Relaxed crystal structures

NbAsSe2 (R-3m), relaxed in r2SCAN:
{"group": "R-3m", "cell": {"a": 3.514, "c": 54.125}, "sites": [["Nb", "6c", 0, 0, 0.4386], ["As", "6c", 0, 0, 0.3461], ["Se", "6c", 0, 0, 0.0746], ["Se", "6c", 0, 0, 0.1359]]}

NbAsS2 (R-3m), relaxed in r2SCAN:
{"group": "R-3m", "cell": {"a": 3.397, "c": 52.655}, "sites": [["Nb", "6c", 0, 0, 0.4404], ["As", "6c", 0, 0, 0.3471], ["S", "6c", 0, 0, 0.0777], ["S", "6c", 0, 0, 0.1363]]}

TaAsS2 (R-3m), relaxed in r2SCAN:
{"group": "R-3m", "cell": {"a": 3.384, "c": 53.183}, "sites": [["Ta", "6c", 0, 0, 0.4405], ["As", "6c", 0, 0, 0.3469], ["S", "6c", 0, 0, 0.0781], ["S", "6c", 0, 0, 0.136]]}

TaMoAs2S4 (P2/m), relaxed in r2SCAN:
{"group": "P2/m", "cell": {"a": 5.775, "b": 3.333, "c": 17.493, "beta": 96.35}, "sites": [["Ta", "2m", 0.4436, 0, 0.3206], ["Mo", "2n", 0.9385, 0.5, 0.3201], ["As", "2m", 0.3471, 0, 0.0424], ["As", "2n", 0.8477, 0.5, 0.0427], ["S", "2m", 0.0751, 0, 0.2336], ["S", "2n", 0.5803, 0.5, 0.2321], ["S", "2m", 0.1323, 0, 0.4068], ["S", "2n", 0.6398, 0.5, 0.4084]]}

NbMoAs2S4 (P2/m), relaxed in r2SCAN:
{"group": "P2/m", "cell": {"a": 5.785, "b": 3.339, "c": 17.352, "beta": 96.41}, "sites": [["Nb", "2m", 0.4445, 0, 0.3205], ["Mo", "2n", 0.9375, 0.5, 0.3202], ["As", "2m", 0.3471, 0, 0.0427], ["As", "2n", 0.8479, 0.5, 0.0431], ["S", "2m", 0.073, 0, 0.233], ["S", "2n", 0.5819, 0.5, 0.2311], ["S", "2m", 0.1306, 0, 0.4073], ["S", "2n", 0.6419, 0.5, 0.4092]]}

NbMoAs2S4 (R3m), relaxed in r2SCAN:
{"group": "R3m", "cell": {"a": 3.334, "c": 53.033}, "sites": [["Nb", "3a", 0, 0, 0.4402], ["Mo", "3a", 0, 0, 0.5589], ["As", "3a", 0, 0, 0.3477], ["As", "3a", 0, 0, 0.6534], ["S", "3a", 0, 0, 0.0774], ["S", "3a", 0, 0, 0.1363], ["S", "3a", 0, 0, 0.9207], ["S", "3a", 0, 0, 0.8638]]}

NbMoAs2S4 (P2/m), relaxed in r2SCAN:
{"group": "P2/m", "cell": {"a": 5.789, "b": 3.339, "c": 17.145, "beta": 89.99}, "sites": [["Nb", "2m", 0.9958, 0, 0.3192], ["Mo", "2n", 0.5029, 0.5, 0.3189], ["As", "2m", 0.6667, 0, 0.043], ["As", "2n", 0.1665, 0.5, 0.0431], ["S", "2m", 0.3381, 0, 0.2314], ["S", "2n", 0.8286, 0.5, 0.2294], ["S", "2m", 0.3388, 0, 0.4066], ["S", "2n", 0.8281, 0.5, 0.4085]]}
